Relaxed structures from a DFT study of these cases:
- a single Rh adatom on bare TiN(100)
- a 2-atom Rh cluster on bare TiN(100)
- a 3-atom Rh cluster on bare TiN(100)
- a 4-atom Rh cluster on bare TiN(100)
- a 5-atom Rh cluster on bare TiN(100)
- a 6-atom Rh cluster on bare TiN(100)

They can include metastable forms and reference structures, such as a clean host or a free molecule. Learned potentials proposed many of the starting structures, and made any amorphous part.

A slab (N52Rh2Ti52, net moment 1.7 μB), relaxed in RPBE with the first 52 atoms held:
106
Lattice="10.77 0 0 0 10.77 0 0 0 24.9" pbc="T T F"
N 0 0 2
Ti 2.071 0.414 2
N 4.142 0.828 2
Ti 6.214 1.243 2
N 8.285 1.657 2
Ti 10.356 2.071 2
N 1.657 2.485 2
Ti 3.728 2.9 2
N 5.799 3.314 2
Ti 7.87 3.728 2
N 9.942 4.142 2
Ti 1.243 4.556 2
N 3.314 4.971 2
Ti 5.385 5.385 2
N 7.456 5.799 2
Ti 9.527 6.214 2
N 0.828 6.628 2
Ti 2.9 7.042 2
N 4.971 7.456 2
Ti 7.042 7.87 2
N 9.113 8.285 2
Ti 0.414 8.699 2
N 2.485 9.113 2
Ti 4.556 9.527 2
N 6.628 9.942 2
Ti 8.699 10.356 2
Ti 0 0 4.112
N 2.071 0.414 4.112
Ti 4.142 0.828 4.112
N 6.214 1.243 4.112
Ti 8.285 1.657 4.112
N 10.356 2.071 4.112
Ti 1.657 2.485 4.112
N 3.728 2.9 4.112
Ti 5.799 3.314 4.112
N 7.87 3.728 4.112
Ti 9.942 4.142 4.112
N 1.243 4.556 4.112
Ti 3.314 4.971 4.112
N 5.385 5.385 4.112
Ti 7.456 5.799 4.112
N 9.527 6.214 4.112
Ti 0.828 6.628 4.112
N 2.9 7.042 4.112
Ti 4.971 7.456 4.112
N 7.042 7.87 4.112
Ti 9.113 8.285 4.112
N 0.414 8.699 4.112
Ti 2.485 9.113 4.112
N 4.556 9.527 4.112
Ti 6.628 9.942 4.112
N 8.699 10.356 4.112
Ti 2.073 0.413 6.275
N 4.146 0.83 6.311
Ti 6.214 1.243 6.26
N 8.286 1.658 6.279
Ti 10.363 2.067 6.278
N 1.655 2.49 6.307
Ti 3.724 2.891 6.278
N 5.799 3.313 6.28
Ti 7.87 3.73 6.273
N 9.942 4.142 6.28
Ti 1.242 4.559 6.26
N 3.315 4.969 6.279
Ti 5.387 5.385 6.273
N 7.456 5.799 6.277
Ti 9.526 6.213 6.273
N 0.828 6.629 6.279
Ti 2.9 7.042 6.26
N 4.97 7.457 6.28
Ti 7.042 7.868 6.272
N 9.114 8.285 6.28
Ti 0.421 8.706 6.278
N 2.487 9.109 6.311
Ti 4.547 9.534 6.276
N 6.626 9.94 6.278
Ti 8.697 10.355 6.26
N 10.766 10.769 6.307
N 2.06 0.421 8.25
Ti 8.284 1.66 8.303
Ti 5.801 3.318 8.305
Ti 9.938 4.144 8.305
Ti 3.317 4.971 8.302
Ti 7.456 5.799 8.305
Ti 0.826 6.627 8.303
Ti 4.976 7.453 8.304
Ti 9.111 8.281 8.304
Ti 6.63 9.938 8.301
Ti 4.158 0.832 8.416
Ti 1.652 2.503 8.394
Ti 2.489 9.098 8.414
N 4.577 9.514 8.443
Ti 10.752 10.767 8.392
N 6.208 1.242 8.478
N 10.34 2.081 8.456
N 3.739 2.917 8.452
N 7.871 3.729 8.478
N 1.243 4.553 8.481
N 5.386 5.384 8.478
N 9.526 6.214 8.477
N 2.899 7.047 8.478
N 7.041 7.869 8.477
N 0.403 8.682 8.452
N 8.702 10.356 8.481
Rh 2.152 0.36 10.242
Rh 2.492 0.127 12.554

A slab (N52Rh2Ti52, net moment 1.4 μB), relaxed in PBEsol with the first 52 atoms held:
106
Lattice="10.77 0 0 0 10.77 0 0 0 24.9" pbc="T T F"
N 0 0 2
Ti 2.071 0.414 2
N 4.142 0.828 2
Ti 6.214 1.243 2
N 8.285 1.657 2
Ti 10.356 2.071 2
N 1.657 2.485 2
Ti 3.728 2.9 2
N 5.799 3.314 2
Ti 7.87 3.728 2
N 9.942 4.142 2
Ti 1.243 4.556 2
N 3.314 4.971 2
Ti 5.385 5.385 2
N 7.456 5.799 2
Ti 9.527 6.214 2
N 0.828 6.628 2
Ti 2.9 7.042 2
N 4.971 7.456 2
Ti 7.042 7.87 2
N 9.113 8.285 2
Ti 0.414 8.699 2
N 2.485 9.113 2
Ti 4.556 9.527 2
N 6.628 9.942 2
Ti 8.699 10.356 2
Ti 0 0 4.112
N 2.071 0.414 4.112
Ti 4.142 0.828 4.112
N 6.214 1.243 4.112
Ti 8.285 1.657 4.112
N 10.356 2.071 4.112
Ti 1.657 2.485 4.112
N 3.728 2.9 4.112
Ti 5.799 3.314 4.112
N 7.87 3.728 4.112
Ti 9.942 4.142 4.112
N 1.243 4.556 4.112
Ti 3.314 4.971 4.112
N 5.385 5.385 4.112
Ti 7.456 5.799 4.112
N 9.527 6.214 4.112
Ti 0.828 6.628 4.112
N 2.9 7.042 4.112
Ti 4.971 7.456 4.112
N 7.042 7.87 4.112
Ti 9.113 8.285 4.112
N 0.414 8.699 4.112
Ti 2.485 9.113 4.112
N 4.556 9.527 4.112
Ti 6.628 9.942 4.112
N 8.699 10.356 4.112
Ti 2.072 0.414 6.214
N 4.148 0.83 6.248
Ti 6.215 1.243 6.196
N 8.286 1.658 6.221
Ti 10.364 2.065 6.211
N 1.655 2.491 6.245
Ti 3.722 2.889 6.21
N 5.799 3.313 6.223
Ti 7.871 3.73 6.206
N 9.943 4.141 6.222
Ti 1.243 4.559 6.197
N 3.315 4.969 6.221
Ti 5.387 5.384 6.205
N 7.456 5.799 6.219
Ti 9.525 6.213 6.206
N 0.827 6.63 6.221
Ti 2.9 7.041 6.196
N 4.97 7.457 6.222
Ti 7.042 7.868 6.205
N 9.114 8.286 6.222
Ti 0.422 8.709 6.21
N 2.487 9.107 6.248
Ti 4.546 9.535 6.209
N 6.626 9.94 6.221
Ti 8.697 10.356 6.197
N 10.764 10.769 6.245
N 2.061 0.421 8.146
Ti 8.286 1.659 8.2
Ti 5.8 3.317 8.201
Ti 9.939 4.143 8.201
Ti 3.317 4.971 8.199
Ti 7.456 5.799 8.2
Ti 0.825 6.628 8.2
Ti 4.974 7.455 8.2
Ti 9.112 8.282 8.2
Ti 6.628 9.938 8.199
Ti 4.159 0.832 8.294
N 10.34 2.081 8.34
Ti 1.652 2.501 8.28
N 3.739 2.918 8.334
N 0.402 8.681 8.334
Ti 2.489 9.096 8.295
N 4.579 9.513 8.326
Ti 10.754 10.768 8.281
N 6.208 1.242 8.357
N 7.872 3.729 8.356
N 1.243 4.553 8.359
N 5.386 5.383 8.356
N 9.526 6.215 8.355
N 2.899 7.048 8.357
N 7.041 7.869 8.355
N 8.703 10.356 8.358
Rh 2.145 0.365 10.079
Rh 2.394 0.201 12.325

A slab (N52Rh3Ti52), relaxed in r2SCAN+rVV10 with the first 52 atoms held:
107
Lattice="10.77 0 0 0 10.77 0 0 0 24.9" pbc="T T F"
N 0 0 2
Ti 2.071 0.414 2
N 4.142 0.828 2
Ti 6.214 1.243 2
N 8.285 1.657 2
Ti 10.356 2.071 2
N 1.657 2.485 2
Ti 3.728 2.9 2
N 5.799 3.314 2
Ti 7.87 3.728 2
N 9.942 4.142 2
Ti 1.243 4.556 2
N 3.314 4.971 2
Ti 5.385 5.385 2
N 7.456 5.799 2
Ti 9.527 6.214 2
N 0.828 6.628 2
Ti 2.9 7.042 2
N 4.971 7.456 2
Ti 7.042 7.87 2
N 9.113 8.285 2
Ti 0.414 8.699 2
N 2.485 9.113 2
Ti 4.556 9.527 2
N 6.628 9.942 2
Ti 8.699 10.356 2
Ti 0 0 4.112
N 2.071 0.414 4.112
Ti 4.142 0.828 4.112
N 6.214 1.243 4.112
Ti 8.285 1.657 4.112
N 10.356 2.071 4.112
Ti 1.657 2.485 4.112
N 3.728 2.9 4.112
Ti 5.799 3.314 4.112
N 7.87 3.728 4.112
Ti 9.942 4.142 4.112
N 1.243 4.556 4.112
Ti 3.314 4.971 4.112
N 5.385 5.385 4.112
Ti 7.456 5.799 4.112
N 9.527 6.214 4.112
Ti 0.828 6.628 4.112
N 2.9 7.042 4.112
Ti 4.971 7.456 4.112
N 7.042 7.87 4.112
Ti 9.113 8.285 4.112
N 0.414 8.699 4.112
Ti 2.485 9.113 4.112
N 4.556 9.527 4.112
Ti 6.628 9.942 4.112
N 8.699 10.356 4.112
Ti 2.075 0.407 6.216
Ti 6.222 1.259 6.234
Ti 10.355 2.075 6.196
N 1.66 2.484 6.239
Ti 3.734 2.891 6.215
Ti 7.87 3.728 6.226
Ti 1.237 4.565 6.215
N 3.311 4.972 6.239
Ti 5.386 5.38 6.196
Ti 9.519 6.197 6.236
Ti 2.896 7.05 6.216
N 4.969 7.458 6.239
Ti 7.048 7.864 6.209
Ti 0.413 8.69 6.226
N 2.486 9.113 6.236
Ti 4.558 9.536 6.226
Ti 8.692 10.361 6.209
N 0.002 10.768 6.239
N 4.143 0.827 6.251
N 8.291 1.654 6.281
N 5.793 3.317 6.28
N 9.948 4.139 6.28
N 7.45 5.802 6.28
N 0.828 6.629 6.251
N 9.113 8.287 6.254
N 6.628 9.94 6.254
N 6.177 1.19 8.243
Ti 1.67 2.48 8.229
N 7.87 3.728 8.243
Ti 3.301 4.976 8.229
N 9.566 6.27 8.247
Ti 4.95 7.461 8.23
Ti 2.486 9.114 8.237
Ti 0.021 10.766 8.23
Ti 4.114 0.809 8.272
Ti 0.857 6.648 8.27
Ti 9.128 8.321 8.269
Ti 6.614 9.906 8.27
N 2.07 0.409 8.396
Ti 8.336 1.61 8.369
N 10.37 2.063 8.363
N 3.716 2.907 8.376
Ti 5.736 3.346 8.37
Ti 10.004 4.109 8.369
N 1.254 4.55 8.377
N 5.371 5.393 8.363
Ti 7.405 5.845 8.368
N 2.902 7.047 8.396
N 7.029 7.873 8.38
N 0.424 8.71 8.384
N 4.548 9.517 8.383
N 8.712 10.353 8.38
Rh 6.421 1.564 10.131
Rh 9.302 5.867 10.129
Rh 7.861 3.715 10.166

A slab (N52Rh3Ti52, net moment 1.1 μB), relaxed in r2SCAN+rVV10 with the first 52 atoms held:
107
Lattice="10.77 0 0 0 10.77 0 0 0 24.9" pbc="T T F"
N 0 0 2
Ti 2.071 0.414 2
N 4.142 0.828 2
Ti 6.214 1.243 2
N 8.285 1.657 2
Ti 10.356 2.071 2
N 1.657 2.485 2
Ti 3.728 2.9 2
N 5.799 3.314 2
Ti 7.87 3.728 2
N 9.942 4.142 2
Ti 1.243 4.556 2
N 3.314 4.971 2
Ti 5.385 5.385 2
N 7.456 5.799 2
Ti 9.527 6.214 2
N 0.828 6.628 2
Ti 2.9 7.042 2
N 4.971 7.456 2
Ti 7.042 7.87 2
N 9.113 8.285 2
Ti 0.414 8.699 2
N 2.485 9.113 2
Ti 4.556 9.527 2
N 6.628 9.942 2
Ti 8.699 10.356 2
Ti 0 0 4.112
N 2.071 0.414 4.112
Ti 4.142 0.828 4.112
N 6.214 1.243 4.112
Ti 8.285 1.657 4.112
N 10.356 2.071 4.112
Ti 1.657 2.485 4.112
N 3.728 2.9 4.112
Ti 5.799 3.314 4.112
N 7.87 3.728 4.112
Ti 9.942 4.142 4.112
N 1.243 4.556 4.112
Ti 3.314 4.971 4.112
N 5.385 5.385 4.112
Ti 7.456 5.799 4.112
N 9.527 6.214 4.112
Ti 0.828 6.628 4.112
N 2.9 7.042 4.112
Ti 4.971 7.456 4.112
N 7.042 7.87 4.112
Ti 9.113 8.285 4.112
N 0.414 8.699 4.112
Ti 2.485 9.113 4.112
N 4.556 9.527 4.112
Ti 6.628 9.942 4.112
N 8.699 10.356 4.112
Ti 2.067 0.416 6.215
N 4.142 0.828 6.246
Ti 6.217 1.241 6.215
N 8.284 1.659 6.239
Ti 10.352 2.068 6.225
N 1.657 2.487 6.241
Ti 3.738 2.903 6.215
Ti 7.861 3.734 6.231
N 9.941 4.142 6.245
Ti 1.246 4.567 6.215
Ti 5.375 5.393 6.231
Ti 9.527 6.213 6.202
Ti 2.91 7.034 6.23
Ti 7.038 7.86 6.215
N 9.113 8.285 6.245
Ti 0.424 8.693 6.231
Ti 4.547 9.524 6.215
N 6.628 9.94 6.24
Ti 8.703 10.359 6.225
N 0.001 10.768 6.239
N 5.801 3.309 6.268
N 3.309 4.962 6.278
N 7.461 5.799 6.268
N 0.823 6.628 6.268
N 4.975 7.465 6.278
N 2.483 9.118 6.268
Ti 10.767 -0.001 8.238
Ti 4.142 0.828 8.237
Ti 8.288 1.657 8.238
Ti 1.651 2.478 8.232
Ti 9.941 4.138 8.237
N 5.422 5.36 8.181
N 2.862 7.066 8.181
Ti 9.113 8.289 8.237
Ti 6.634 9.949 8.232
Ti 5.811 3.299 8.321
Ti 7.473 5.792 8.322
Ti 0.811 6.635 8.321
Ti 2.474 9.128 8.321
N 2.069 0.411 8.393
N 6.215 1.246 8.393
N 10.354 2.07 8.388
N 3.714 2.889 8.367
N 7.89 3.716 8.369
N 1.24 4.538 8.366
Ti 3.292 4.938 8.406
N 9.527 6.213 8.395
Ti 4.992 7.489 8.406
N 7.045 7.889 8.366
N 0.395 8.711 8.369
N 4.57 9.538 8.366
N 8.701 10.357 8.388
Rh 5.246 5.481 10.13
Rh 3.042 6.949 10.13
Rh 4.147 6.22 12.194

A slab (N52Rh3Ti52), relaxed in RPBE with the first 52 atoms held:
107
Lattice="10.77 0 0 0 10.77 0 0 0 24.9" pbc="T T F"
N 0 0 2
Ti 2.071 0.414 2
N 4.142 0.828 2
Ti 6.214 1.243 2
N 8.285 1.657 2
Ti 10.356 2.071 2
N 1.657 2.485 2
Ti 3.728 2.9 2
N 5.799 3.314 2
Ti 7.87 3.728 2
N 9.942 4.142 2
Ti 1.243 4.556 2
N 3.314 4.971 2
Ti 5.385 5.385 2
N 7.456 5.799 2
Ti 9.527 6.214 2
N 0.828 6.628 2
Ti 2.9 7.042 2
N 4.971 7.456 2
Ti 7.042 7.87 2
N 9.113 8.285 2
Ti 0.414 8.699 2
N 2.485 9.113 2
Ti 4.556 9.527 2
N 6.628 9.942 2
Ti 8.699 10.356 2
Ti 0 0 4.112
N 2.071 0.414 4.112
Ti 4.142 0.828 4.112
N 6.214 1.243 4.112
Ti 8.285 1.657 4.112
N 10.356 2.071 4.112
Ti 1.657 2.485 4.112
N 3.728 2.9 4.112
Ti 5.799 3.314 4.112
N 7.87 3.728 4.112
Ti 9.942 4.142 4.112
N 1.243 4.556 4.112
Ti 3.314 4.971 4.112
N 5.385 5.385 4.112
Ti 7.456 5.799 4.112
N 9.527 6.214 4.112
Ti 0.828 6.628 4.112
N 2.9 7.042 4.112
Ti 4.971 7.456 4.112
N 7.042 7.87 4.112
Ti 9.113 8.285 4.112
N 0.414 8.699 4.112
Ti 2.485 9.113 4.112
N 4.556 9.527 4.112
Ti 6.628 9.942 4.112
N 8.699 10.356 4.112
Ti 10.354 2.075 6.238
Ti 5.386 5.38 6.238
Ti 2.075 0.407 6.261
N 4.144 0.828 6.289
Ti 6.221 1.259 6.28
N 8.29 1.655 6.324
N 1.66 2.484 6.274
Ti 3.734 2.892 6.259
N 5.795 3.317 6.323
Ti 7.87 3.728 6.269
N 9.946 4.139 6.323
Ti 1.236 4.564 6.26
N 3.311 4.972 6.274
N 7.451 5.801 6.323
Ti 9.52 6.197 6.282
N 0.827 6.628 6.289
Ti 2.896 7.049 6.26
N 4.968 7.458 6.274
Ti 7.048 7.864 6.253
N 9.113 8.285 6.291
Ti 0.414 8.691 6.271
N 2.486 9.113 6.273
Ti 4.557 9.535 6.271
N 6.628 9.941 6.292
Ti 8.693 10.362 6.253
N 0.002 10.768 6.274
Ti 4.112 0.81 8.338
N 6.181 1.196 8.336
Ti 1.671 2.48 8.293
N 7.87 3.728 8.333
Ti 3.3 4.977 8.292
N 9.562 6.262 8.34
Ti 0.859 6.647 8.336
Ti 4.95 7.462 8.294
Ti 9.127 8.321 8.334
Ti 2.486 9.113 8.302
Ti 6.614 9.905 8.335
Ti 0.021 10.765 8.294
Ti 8.333 1.611 8.446
N 10.372 2.061 8.448
Ti 5.737 3.344 8.447
Ti 10.002 4.112 8.446
N 5.369 5.395 8.447
Ti 7.408 5.844 8.446
N 2.069 0.409 8.484
N 3.715 2.908 8.464
N 1.256 4.549 8.464
N 2.902 7.047 8.484
N 7.029 7.874 8.467
N 0.423 8.709 8.471
N 4.548 9.517 8.471
N 8.712 10.352 8.467
Rh 6.398 1.53 10.264
Rh 7.863 3.717 10.284
Rh 9.328 5.907 10.265

A slab (N52Rh3Ti52), relaxed in PBEsol with the first 52 atoms held:
107
Lattice="10.77 0 0 0 10.77 0 0 0 24.9" pbc="T T F"
N 0 0 2
Ti 2.071 0.414 2
N 4.142 0.828 2
Ti 6.214 1.243 2
N 8.285 1.657 2
Ti 10.356 2.071 2
N 1.657 2.485 2
Ti 3.728 2.9 2
N 5.799 3.314 2
Ti 7.87 3.728 2
N 9.942 4.142 2
Ti 1.243 4.556 2
N 3.314 4.971 2
Ti 5.385 5.385 2
N 7.456 5.799 2
Ti 9.527 6.214 2
N 0.828 6.628 2
Ti 2.9 7.042 2
N 4.971 7.456 2
Ti 7.042 7.87 2
N 9.113 8.285 2
Ti 0.414 8.699 2
N 2.485 9.113 2
Ti 4.556 9.527 2
N 6.628 9.942 2
Ti 8.699 10.356 2
Ti 0 0 4.112
N 2.071 0.414 4.112
Ti 4.142 0.828 4.112
N 6.214 1.243 4.112
Ti 8.285 1.657 4.112
N 10.356 2.071 4.112
Ti 1.657 2.485 4.112
N 3.728 2.9 4.112
Ti 5.799 3.314 4.112
N 7.87 3.728 4.112
Ti 9.942 4.142 4.112
N 1.243 4.556 4.112
Ti 3.314 4.971 4.112
N 5.385 5.385 4.112
Ti 7.456 5.799 4.112
N 9.527 6.214 4.112
Ti 0.828 6.628 4.112
N 2.9 7.042 4.112
Ti 4.971 7.456 4.112
N 7.042 7.87 4.112
Ti 9.113 8.285 4.112
N 0.414 8.699 4.112
Ti 2.485 9.113 4.112
N 4.556 9.527 4.112
Ti 6.628 9.942 4.112
N 8.699 10.356 4.112
Ti 2.077 0.407 6.196
N 4.143 0.828 6.231
Ti 6.22 1.258 6.221
Ti 10.357 2.073 6.177
N 1.66 2.484 6.217
Ti 3.733 2.891 6.196
Ti 7.87 3.728 6.211
Ti 1.237 4.565 6.196
N 3.31 4.972 6.217
Ti 5.384 5.383 6.177
Ti 9.521 6.198 6.222
N 0.828 6.629 6.231
Ti 2.894 7.049 6.196
N 4.968 7.46 6.217
Ti 7.048 7.867 6.191
N 9.113 8.286 6.233
Ti 0.415 8.69 6.206
N 2.486 9.113 6.216
Ti 4.556 9.537 6.206
N 6.628 9.941 6.233
Ti 8.692 10.36 6.191
N 0.003 10.766 6.217
N 8.291 1.653 6.258
N 5.792 3.318 6.258
N 9.948 4.138 6.258
N 7.45 5.803 6.258
Ti 4.111 0.81 8.231
N 6.176 1.189 8.224
Ti 1.671 2.48 8.191
N 7.87 3.728 8.209
Ti 3.3 4.976 8.191
N 9.567 6.27 8.226
Ti 0.86 6.647 8.23
Ti 4.95 7.463 8.193
Ti 9.127 8.322 8.229
Ti 2.486 9.114 8.2
Ti 6.614 9.904 8.23
Ti 0.021 10.764 8.193
Ti 8.343 1.605 8.315
N 10.374 2.06 8.331
N 3.714 2.907 8.346
Ti 5.729 3.351 8.316
Ti 10.011 4.105 8.315
N 1.257 4.549 8.346
N 5.367 5.396 8.331
Ti 7.398 5.849 8.314
N 7.028 7.875 8.35
N 8.714 10.352 8.35
N 2.069 0.408 8.361
N 2.902 7.048 8.361
N 0.424 8.709 8.354
N 4.547 9.518 8.354
Rh 6.438 1.586 10.085
Rh 7.865 3.72 10.109
Rh 9.292 5.854 10.084

A slab (N52Rh3Ti52, net moment 0.9 μB), relaxed in RPBE with the first 52 atoms held:
107
Lattice="10.77 0 0 0 10.77 0 0 0 24.9" pbc="T T F"
N 0 0 2
Ti 2.071 0.414 2
N 4.142 0.828 2
Ti 6.214 1.243 2
N 8.285 1.657 2
Ti 10.356 2.071 2
N 1.657 2.485 2
Ti 3.728 2.9 2
N 5.799 3.314 2
Ti 7.87 3.728 2
N 9.942 4.142 2
Ti 1.243 4.556 2
N 3.314 4.971 2
Ti 5.385 5.385 2
N 7.456 5.799 2
Ti 9.527 6.214 2
N 0.828 6.628 2
Ti 2.9 7.042 2
N 4.971 7.456 2
Ti 7.042 7.87 2
N 9.113 8.285 2
Ti 0.414 8.699 2
N 2.485 9.113 2
Ti 4.556 9.527 2
N 6.628 9.942 2
Ti 8.699 10.356 2
Ti 0 0 4.112
N 2.071 0.414 4.112
Ti 4.142 0.828 4.112
N 6.214 1.243 4.112
Ti 8.285 1.657 4.112
N 10.356 2.071 4.112
Ti 1.657 2.485 4.112
N 3.728 2.9 4.112
Ti 5.799 3.314 4.112
N 7.87 3.728 4.112
Ti 9.942 4.142 4.112
N 1.243 4.556 4.112
Ti 3.314 4.971 4.112
N 5.385 5.385 4.112
Ti 7.456 5.799 4.112
N 9.527 6.214 4.112
Ti 0.828 6.628 4.112
N 2.9 7.042 4.112
Ti 4.971 7.456 4.112
N 7.042 7.87 4.112
Ti 9.113 8.285 4.112
N 0.414 8.699 4.112
Ti 2.485 9.113 4.112
N 4.556 9.527 4.112
Ti 6.628 9.942 4.112
N 8.699 10.356 4.112
Ti 9.527 6.213 6.24
Ti 2.066 0.414 6.257
N 4.142 0.829 6.282
Ti 6.218 1.243 6.256
N 8.284 1.659 6.276
Ti 10.352 2.068 6.27
N 1.656 2.486 6.276
Ti 3.735 2.904 6.258
N 5.801 3.311 6.308
Ti 7.862 3.732 6.277
N 9.941 4.142 6.281
Ti 1.246 4.564 6.258
N 3.309 4.963 6.32
Ti 5.373 5.392 6.284
N 7.459 5.799 6.308
N 0.826 6.628 6.308
Ti 2.911 7.035 6.283
N 4.975 7.464 6.32
Ti 7.038 7.863 6.257
N 9.113 8.285 6.281
Ti 0.422 8.695 6.277
N 2.484 9.116 6.308
Ti 4.549 9.523 6.258
N 6.629 9.941 6.275
Ti 8.703 10.359 6.27
N 0 10.768 6.276
Ti 10.766 0 8.304
Ti 4.142 0.828 8.302
Ti 8.288 1.657 8.304
Ti 1.649 2.475 8.296
Ti 9.939 4.135 8.303
N 5.418 5.364 8.272
N 2.867 7.063 8.272
Ti 9.116 8.292 8.303
Ti 6.636 9.952 8.296
Ti 5.809 3.292 8.386
N 1.236 4.536 8.45
Ti 7.479 5.797 8.387
Ti 0.805 6.63 8.387
N 7.048 7.891 8.45
Ti 2.476 9.135 8.386
N 2.07 0.412 8.481
N 6.215 1.245 8.481
N 10.353 2.07 8.476
N 3.713 2.886 8.451
N 7.888 3.718 8.458
Ti 3.288 4.932 8.481
N 9.527 6.213 8.483
Ti 4.996 7.495 8.481
N 0.397 8.709 8.459
N 4.572 9.541 8.45
N 8.702 10.357 8.476
Rh 5.248 5.479 10.254
Rh 3.038 6.95 10.254
Rh 4.145 6.218 12.332

A slab (N52Rh3Ti52, net moment 0.4 μB), relaxed in PBEsol with the first 52 atoms held:
107
Lattice="10.77 0 0 0 10.77 0 0 0 24.9" pbc="T T F"
N 0 0 2
Ti 2.071 0.414 2
N 4.142 0.828 2
Ti 6.214 1.243 2
N 8.285 1.657 2
Ti 10.356 2.071 2
N 1.657 2.485 2
Ti 3.728 2.9 2
N 5.799 3.314 2
Ti 7.87 3.728 2
N 9.942 4.142 2
Ti 1.243 4.556 2
N 3.314 4.971 2
Ti 5.385 5.385 2
N 7.456 5.799 2
Ti 9.527 6.214 2
N 0.828 6.628 2
Ti 2.9 7.042 2
N 4.971 7.456 2
Ti 7.042 7.87 2
N 9.113 8.285 2
Ti 0.414 8.699 2
N 2.485 9.113 2
Ti 4.556 9.527 2
N 6.628 9.942 2
Ti 8.699 10.356 2
Ti 0 0 4.112
N 2.071 0.414 4.112
Ti 4.142 0.828 4.112
N 6.214 1.243 4.112
Ti 8.285 1.657 4.112
N 10.356 2.071 4.112
Ti 1.657 2.485 4.112
N 3.728 2.9 4.112
Ti 5.799 3.314 4.112
N 7.87 3.728 4.112
Ti 9.942 4.142 4.112
N 1.243 4.556 4.112
Ti 3.314 4.971 4.112
N 5.385 5.385 4.112
Ti 7.456 5.799 4.112
N 9.527 6.214 4.112
Ti 0.828 6.628 4.112
N 2.9 7.042 4.112
Ti 4.971 7.456 4.112
N 7.042 7.87 4.112
Ti 9.113 8.285 4.112
N 0.414 8.699 4.112
Ti 2.485 9.113 4.112
N 4.556 9.527 4.112
Ti 6.628 9.942 4.112
N 8.699 10.356 4.112
Ti 2.067 0.414 6.194
N 4.142 0.828 6.224
Ti 6.218 1.243 6.194
N 8.284 1.659 6.219
Ti 10.351 2.067 6.203
N 1.656 2.487 6.219
Ti 3.736 2.903 6.196
N 5.801 3.31 6.247
Ti 7.861 3.732 6.21
N 9.94 4.141 6.224
Ti 1.245 4.566 6.196
Ti 5.373 5.392 6.229
N 7.46 5.799 6.247
Ti 9.527 6.213 6.185
N 0.824 6.628 6.246
Ti 2.911 7.035 6.229
Ti 7.039 7.861 6.196
N 9.114 8.286 6.224
Ti 0.424 8.694 6.21
N 2.484 9.117 6.247
Ti 4.548 9.524 6.196
N 6.629 9.94 6.219
Ti 8.704 10.36 6.203
N 0.001 10.768 6.219
N 3.308 4.962 6.259
N 4.977 7.465 6.259
Ti 4.142 0.828 8.2
Ti 8.288 1.659 8.2
Ti 1.648 2.475 8.195
Ti 9.939 4.135 8.2
N 5.423 5.359 8.166
N 2.861 7.067 8.166
Ti 9.115 8.292 8.201
Ti 6.637 9.952 8.195
Ti 10.767 10.768 8.2
N 3.712 2.884 8.335
Ti 5.808 3.293 8.276
N 7.889 3.717 8.343
N 1.235 4.533 8.334
Ti 7.479 5.796 8.276
Ti 0.806 6.631 8.276
N 7.05 7.894 8.334
N 0.396 8.71 8.343
Ti 2.476 9.134 8.276
N 4.573 9.543 8.335
N 2.069 0.412 8.357
N 6.216 1.245 8.357
N 10.352 2.069 8.353
Ti 3.283 4.924 8.354
N 9.527 6.213 8.36
Ti 5.002 7.503 8.354
N 8.702 10.358 8.353
Rh 5.236 5.487 10.086
Rh 3.051 6.942 10.086
Rh 4.151 6.226 12.086

A slab (N52Rh4Ti52, net moment 0.6 μB), relaxed in r2SCAN+rVV10 with the first 52 atoms held:
108
Lattice="10.77 0 0 0 10.77 0 0 0 24.9" pbc="T T F"
N 0 0 2
Ti 2.071 0.414 2
N 4.142 0.828 2
Ti 6.214 1.243 2
N 8.285 1.657 2
Ti 10.356 2.071 2
N 1.657 2.485 2
Ti 3.728 2.9 2
N 5.799 3.314 2
Ti 7.87 3.728 2
N 9.942 4.142 2
Ti 1.243 4.556 2
N 3.314 4.971 2
Ti 5.385 5.385 2
N 7.456 5.799 2
Ti 9.527 6.214 2
N 0.828 6.628 2
Ti 2.9 7.042 2
N 4.971 7.456 2
Ti 7.042 7.87 2
N 9.113 8.285 2
Ti 0.414 8.699 2
N 2.485 9.113 2
Ti 4.556 9.527 2
N 6.628 9.942 2
Ti 8.699 10.356 2
Ti 0 0 4.112
N 2.071 0.414 4.112
Ti 4.142 0.828 4.112
N 6.214 1.243 4.112
Ti 8.285 1.657 4.112
N 10.356 2.071 4.112
Ti 1.657 2.485 4.112
N 3.728 2.9 4.112
Ti 5.799 3.314 4.112
N 7.87 3.728 4.112
Ti 9.942 4.142 4.112
N 1.243 4.556 4.112
Ti 3.314 4.971 4.112
N 5.385 5.385 4.112
Ti 7.456 5.799 4.112
N 9.527 6.214 4.112
Ti 0.828 6.628 4.112
N 2.9 7.042 4.112
Ti 4.971 7.456 4.112
N 7.042 7.87 4.112
Ti 9.113 8.285 4.112
N 0.414 8.699 4.112
Ti 2.485 9.113 4.112
N 4.556 9.527 4.112
Ti 6.628 9.942 4.112
N 8.699 10.356 4.112
Ti 2.072 0.417 6.222
Ti 6.212 1.248 6.193
N 8.285 1.657 6.236
Ti 10.358 2.066 6.193
Ti 3.727 2.896 6.223
Ti 7.857 3.738 6.214
N 9.936 4.145 6.238
Ti 1.244 4.555 6.194
Ti 5.375 5.365 6.24
N 7.455 5.799 6.246
Ti 9.525 6.226 6.223
N 0.826 6.63 6.249
Ti 2.9 7.042 6.209
N 4.973 7.454 6.249
Ti 7.044 7.858 6.223
N 9.114 8.285 6.247
Ti 0.425 8.719 6.239
Ti 4.556 9.529 6.194
N 6.634 9.939 6.238
Ti 8.712 10.346 6.214
N 10.766 0.003 6.278
N 4.15 0.823 6.271
N 1.649 2.491 6.271
N 5.803 3.311 6.278
N 3.306 4.974 6.28
N 2.493 9.11 6.28
N 2.075 0.42 8.225
Ti 8.285 1.657 8.224
N 3.723 2.894 8.225
Ti 9.925 4.147 8.225
Ti 6.644 9.937 8.225
N 5.425 5.441 8.271
Ti 7.481 5.812 8.265
Ti 0.804 6.604 8.259
Ti 4.995 7.481 8.258
Ti 9.088 8.272 8.265
N 0.374 8.643 8.27
Ti 10.722 0.035 8.371
Ti 4.203 0.786 8.353
N 6.231 1.237 8.365
N 10.338 2.077 8.365
Ti 1.596 2.527 8.352
Ti 5.847 3.279 8.371
N 7.875 3.723 8.373
N 1.231 4.562 8.371
Ti 3.268 5.003 8.371
N 9.523 6.205 8.396
N 2.9 7.042 8.359
N 7.047 7.879 8.396
Ti 2.531 9.081 8.371
N 4.569 9.522 8.371
N 8.695 10.361 8.373
Rh 2.169 0.567 10.142
Rh 3.63 2.741 10.142
Rh 5.093 4.944 10.139
Rh 0.705 9.136 10.14
